Relaxed crystal structures

Sc3TeI7 (P3m1), relaxed in vdW-DF-cx:
{"group": "P3m1", "cell": {"a": 8.147, "c": 6.714}, "sites": [["Sc", "3d", 0.1606, 0.8394, 0], ["Te", "1a", 0, 0, 0.2521], ["I", "1b", "1/3", "2/3", 0.7403], ["I", "3d", 0.4991, 0.5009, 0.2382], ["I", "3d", 0.834, 0.166, 0.7441]]}

BiTeI (P3m1), relaxed in vdW-DF-cx:
{"group": "P3m1", "cell": {"a": 4.336, "c": 6.868}, "sites": [["Bi", "1a", 0, 0, 0], ["Te", "1c", "2/3", "1/3", 0.7491], ["I", "1b", "1/3", "2/3", 0.3071]]}

Ta3TeI7 (P3m1), relaxed in vdW-DF-cx:
{"group": "P3m1", "cell": {"a": 7.563, "c": 6.9}, "sites": [["Ta", "3d", 0.1313, 0.8687, 0], ["Te", "1a", 0, 0, 0.3047], ["I", "1b", "1/3", "2/3", 0.7897], ["I", "3d", 0.5019, 0.4981, 0.2207], ["I", "3d", 0.8302, 0.1698, 0.7324]]}

LuAgTe2 (P3m1), relaxed in vdW-DF-cx:
{"group": "P3m1", "cell": {"a": 4.359, "c": 7.278}, "sites": [["Lu", "1a", 0, 0, 0], ["Te", "1b", "1/3", "2/3", 0.2198], ["Te", "1c", "2/3", "1/3", 0.7592], ["Ag", "1b", "1/3", "2/3", 0.5925]]}

LuCuTe2 (P3m1), relaxed in vdW-DF-cx:
{"group": "P3m1", "cell": {"a": 4.265, "c": 6.769}, "sites": [["Lu", "1a", 0, 0, 0], ["Te", "1b", "1/3", "2/3", 0.2434], ["Te", "1c", "2/3", "1/3", 0.7295], ["Cu", "1b", "1/3", "2/3", 0.6256]]}

Lu3H3Te2Se (P3m1), relaxed in vdW-DF-cx:
{"group": "P3m1", "cell": {"a": 3.812, "c": 12.142}, "sites": [["Se", "1a", 0, 0, 0], ["Lu", "1b", "1/3", "2/3", 0.1545], ["H", "1c", "2/3", "1/3", 0.1602], ["Te", "1a", 0, 0, 0.3264], ["Lu", "1b", "1/3", "2/3", 0.4968], ["H", "1c", "2/3", "1/3", 0.4972], ["Te", "1a", 0, 0, 0.6705], ["Lu", "1c", "2/3", "1/3", 0.8452], ["H", "1b", "1/3", "2/3", 0.8402]]}

Lu2H2TeSe (P3m1), relaxed in vdW-DF-cx:
{"group": "P3m1", "cell": {"a": 3.787, "c": 15.944}, "sites": [["Se", "1a", 0, 0, 0], ["Lu", "1b", "1/3", "2/3", 0.1188], ["H", "1c", "2/3", "1/3", 0.1209], ["Se", "1a", 0, 0, 0.2372], ["Lu", "1b", "1/3", "2/3", 0.3546], ["H", "1c", "2/3", "1/3", 0.3567], ["Te", "1a", 0, 0, 0.4855], ["Lu", "1b", "1/3", "2/3", 0.6158], ["H", "1c", "2/3", "1/3", 0.616], ["Te", "1a", 0, 0, 0.7484], ["Lu", "1c", "2/3", "1/3", 0.8817], ["H", "1b", "1/3", "2/3", 0.8779]]}

Lu2H2TeSe (P3m1), relaxed in r2SCAN:
{"group": "P3m1", "cell": {"a": 3.83, "c": 16.126}, "sites": [["Se", "1a", 0, 0, 0], ["Lu", "1b", "1/3", "2/3", 0.1187], ["H", "1c", "2/3", "1/3", 0.1204], ["Se", "1a", 0, 0, 0.2372], ["Lu", "1b", "1/3", "2/3", 0.3548], ["H", "1c", "2/3", "1/3", 0.3568], ["Te", "1a", 0, 0, 0.4858], ["Lu", "1b", "1/3", "2/3", 0.6162], ["H", "1c", "2/3", "1/3", 0.6163], ["Te", "1a", 0, 0, 0.7486], ["Lu", "1c", "2/3", "1/3", 0.8817], ["H", "1b", "1/3", "2/3", 0.8784]]}
